Relaxed structures: P-3m1 CaMg2As2(0001) on P42/mnm GeO2(100)

4 cells of CaMg2As2(0001) on 5 of GeO2(100), with [11-20] along [010]; the film is strained by +1.5% and −4.3% in the plane and +1.0% along its normal. The learned potential PET-MAD placed the film on the substrate, for up to three pairs of terminations. DFT then relaxed up to 6 Å on each side of the interface, with the rest of the substrate held and the rest of the film rigid, and the same atoms of each slab alone.

The interface (24 As, 12 Ca, 40 Ge, 24 Mg and 80 O atoms), relaxed in r2SCAN+rVV10:
180
Lattice="0 4.3996 0 -14.3764 0 0 0 0 53.76" pbc="T T F"
O -11.502 1.603 7.426
O -8.627 1.603 7.426
O -5.751 1.603 7.426
O -2.876 1.603 7.426
O -0.001 1.603 7.426
Ge -12.94 2.125 8.398
Ge -10.064 2.125 8.398
Ge -7.189 2.125 8.398
Ge -4.314 2.125 8.398
Ge -1.438 2.125 8.398
O -11.501 3.203 9.169
O -8.626 3.203 9.169
O -5.75 3.203 9.169
O -2.875 3.203 9.169
O 0 3.203 9.169
O -12.939 0.923 9.783
O -10.064 0.923 9.783
O -7.188 0.923 9.783
O -4.313 0.923 9.783
O -1.438 0.923 9.783
Ge -11.501 0.002 10.597
Ge -8.626 0.002 10.597
Ge -5.75 0.002 10.597
Ge -2.875 0.002 10.597
Ge 0 0.002 10.597
O -12.938 3.545 11.441
O -10.063 3.545 11.441
O -7.188 3.545 11.441
O -4.312 3.545 11.441
O -1.437 3.545 11.441
O -11.501 1.345 11.948
O -8.626 1.345 11.948
O -5.751 1.345 11.948
O -2.875 1.345 11.948
O 0 1.345 11.948
Ge -12.939 2.2 12.8
Ge -10.063 2.2 12.8
Ge -7.188 2.2 12.8
Ge -4.313 2.2 12.8
Ge -1.438 2.2 12.8
O -11.501 3.055 13.655
O -8.626 3.055 13.655
O -5.75 3.055 13.655
O -2.875 3.055 13.655
O 0 3.055 13.655
O -12.939 0.856 14.144
O -10.063 0.856 14.144
O -7.188 0.856 14.144
O -4.313 0.856 14.144
O -1.438 0.856 14.144
Ge -11.501 0 14.999
Ge -8.626 0 14.999
Ge -5.75 0 14.999
Ge -2.875 0 14.999
Ge 0 0 14.999
O -12.939 3.544 15.855
O -10.063 3.544 15.855
O -7.188 3.544 15.855
O -4.313 3.544 15.855
O -1.438 3.544 15.855
O -11.501 1.344 16.343
O -8.626 1.344 16.343
O -5.75 1.344 16.343
O -2.875 1.344 16.343
O 0 1.344 16.343
Ge -12.939 2.2 17.199
Ge -10.063 2.2 17.199
Ge -7.188 2.2 17.199
Ge -4.313 2.2 17.199
Ge -1.438 2.2 17.199
O -11.501 3.055 18.055
O -8.626 3.055 18.055
O -5.75 3.055 18.055
O -2.875 3.055 18.055
O 0 3.055 18.055
O -12.939 0.856 18.543
O -10.063 0.856 18.543
O -7.188 0.856 18.543
O -4.313 0.856 18.543
O -1.438 0.856 18.543
Ge -11.501 0 19.399
Ge -8.626 0 19.399
Ge -5.75 0 19.399
Ge -2.875 0 19.399
Ge 0 0 19.399
O -4.314 3.541 20.239
O -1.441 3.545 20.245
O -12.955 3.537 20.255
O -10.049 3.536 20.258
O -7.177 3.549 20.252
O -11.493 1.308 20.739
O -5.746 1.336 20.75
O -2.875 1.321 20.764
O -0.004 1.348 20.768
O -8.633 1.353 20.756
Ge -4.319 2.204 21.546
Ge -12.886 2.211 21.631
Ge -7.216 2.196 21.578
Ge -1.412 2.207 21.569
Ge -10.099 2.214 21.656
O -5.745 3.095 22.411
O -2.883 3.106 22.351
O -11.504 3.002 22.503
O -8.572 3.12 22.462
O -0.041 3.114 22.469
O -13.039 0.975 23.017
O -7.149 0.963 22.985
O -4.317 1.011 23.026
O -1.483 1.003 23.042
O -9.96 0.993 23.064
Ge -5.716 4.34 23.718
Ge -2.91 4.331 23.671
Ge -8.63 4.36 23.792
Ge -0.06 4.37 23.776
Ge -11.575 1.041 24.369
O -4.279 3.662 24.663
O -1.634 3.748 24.772
O -7.024 4.02 24.895
O -9.754 3.833 25.014
O -13.337 4.21 25.116
Mg -2.865 3.095 26.427
Mg -10.03 2.94 26.721
Mg -6.648 0.271 26.797
Mg -13.711 0.33 26.954
As -4.046 0.78 27.618
As -7.673 2.513 27.903
As -0.558 2.564 27.899
As -11.243 0.597 27.953
Ca -5.199 2.75 29.507
Ca -8.826 0.427 29.625
Ca -1.71 0.444 29.565
Ca -12.438 2.706 29.595
As -13.649 0.484 31.412
As -6.439 0.485 31.411
As -10.05 2.678 31.429
As -2.863 2.682 31.414
Mg -11.189 0.483 32.227
Mg -4 0.483 32.227
Mg -7.595 2.682 32.227
Mg -0.407 2.682 32.227
Mg -13.65 0.482 34.125
Mg -6.462 0.482 34.125
Mg -10.056 2.682 34.125
Mg -2.868 2.682 34.125
As -11.209 0.483 34.96
As -4.021 0.483 34.96
As -7.615 2.682 34.96
As -0.427 2.682 34.96
Ca -8.825 0.483 36.761
Ca -1.637 0.483 36.761
Ca -12.42 2.682 36.761
Ca -5.231 2.682 36.761
As -13.629 0.483 38.561
As -6.44 0.483 38.561
As -10.034 2.683 38.561
As -2.846 2.683 38.561
Mg -11.189 0.483 39.397
Mg -4 0.483 39.397
Mg -7.595 2.682 39.397
Mg -0.407 2.682 39.397
Mg -13.65 0.482 41.294
Mg -6.462 0.482 41.294
Mg -10.056 2.682 41.294
Mg -2.868 2.682 41.294
As -11.206 0.482 42.129
As -4.018 0.482 42.129
As -7.612 2.682 42.129
As -0.424 2.682 42.129
Ca -8.815 0.487 43.901
Ca -1.627 0.487 43.901
Ca -12.409 2.686 43.901
Ca -5.221 2.686 43.901
As -13.635 0.483 45.755
As -6.447 0.483 45.755
As -10.041 2.683 45.755
As -2.853 2.683 45.755
Mg -11.194 0.484 46.409
Mg -4.006 0.484 46.409
Mg -7.6 2.684 46.409
Mg -0.412 2.684 46.409

The strained slab of P-3m1 CaMg2As2(0001) alone (24 As, 12 Ca and 24 Mg atoms), relaxed in r2SCAN+rVV10:
60
Lattice="0 4.3996 0 -14.3764 0 0 0 0 33.6" pbc="T T F"
Mg -13.575 0.543 7.153
Mg -6.385 0.542 7.152
Mg -9.98 2.741 7.15
Mg -2.792 2.743 7.152
As -11.131 0.54 7.808
As -3.944 0.542 7.809
As -7.538 2.741 7.81
As -0.349 2.74 7.811
Ca -8.761 0.537 9.66
Ca -1.573 0.539 9.661
Ca -12.355 2.738 9.661
Ca -5.167 2.737 9.661
As -13.557 0.539 11.434
As -6.369 0.538 11.434
As -9.963 2.739 11.433
As -2.774 2.738 11.434
Mg -11.114 0.54 12.268
Mg -3.926 0.54 12.268
Mg -7.52 2.74 12.268
Mg -0.332 2.74 12.268
Mg -13.576 0.539 14.166
Mg -6.388 0.539 14.166
Mg -9.982 2.739 14.166
Mg -2.793 2.739 14.166
As -11.134 0.54 15.001
As -3.946 0.54 15.001
As -7.54 2.74 15.001
As -0.352 2.74 15.001
Ca -8.751 0.54 16.802
Ca -1.562 0.54 16.802
Ca -12.345 2.74 16.802
Ca -5.157 2.74 16.802
As -13.554 0.54 18.602
As -6.366 0.54 18.602
As -9.96 2.74 18.602
As -2.771 2.74 18.602
Mg -11.114 0.54 19.437
Mg -3.926 0.54 19.437
Mg -7.52 2.74 19.437
Mg -0.332 2.74 19.437
Mg -13.576 0.539 21.335
Mg -6.388 0.539 21.335
Mg -9.982 2.739 21.335
Mg -2.793 2.739 21.335
As -11.131 0.539 22.17
As -3.943 0.539 22.17
As -7.537 2.739 22.17
As -0.349 2.739 22.17
Ca -8.74 0.544 23.942
Ca -1.552 0.544 23.942
Ca -12.334 2.743 23.942
Ca -5.146 2.743 23.942
As -13.56 0.54 25.796
As -6.372 0.54 25.796
As -9.966 2.74 25.796
As -2.778 2.74 25.796
Mg -11.119 0.541 26.45
Mg -3.931 0.541 26.45
Mg -7.525 2.741 26.45
Mg -0.337 2.741 26.45
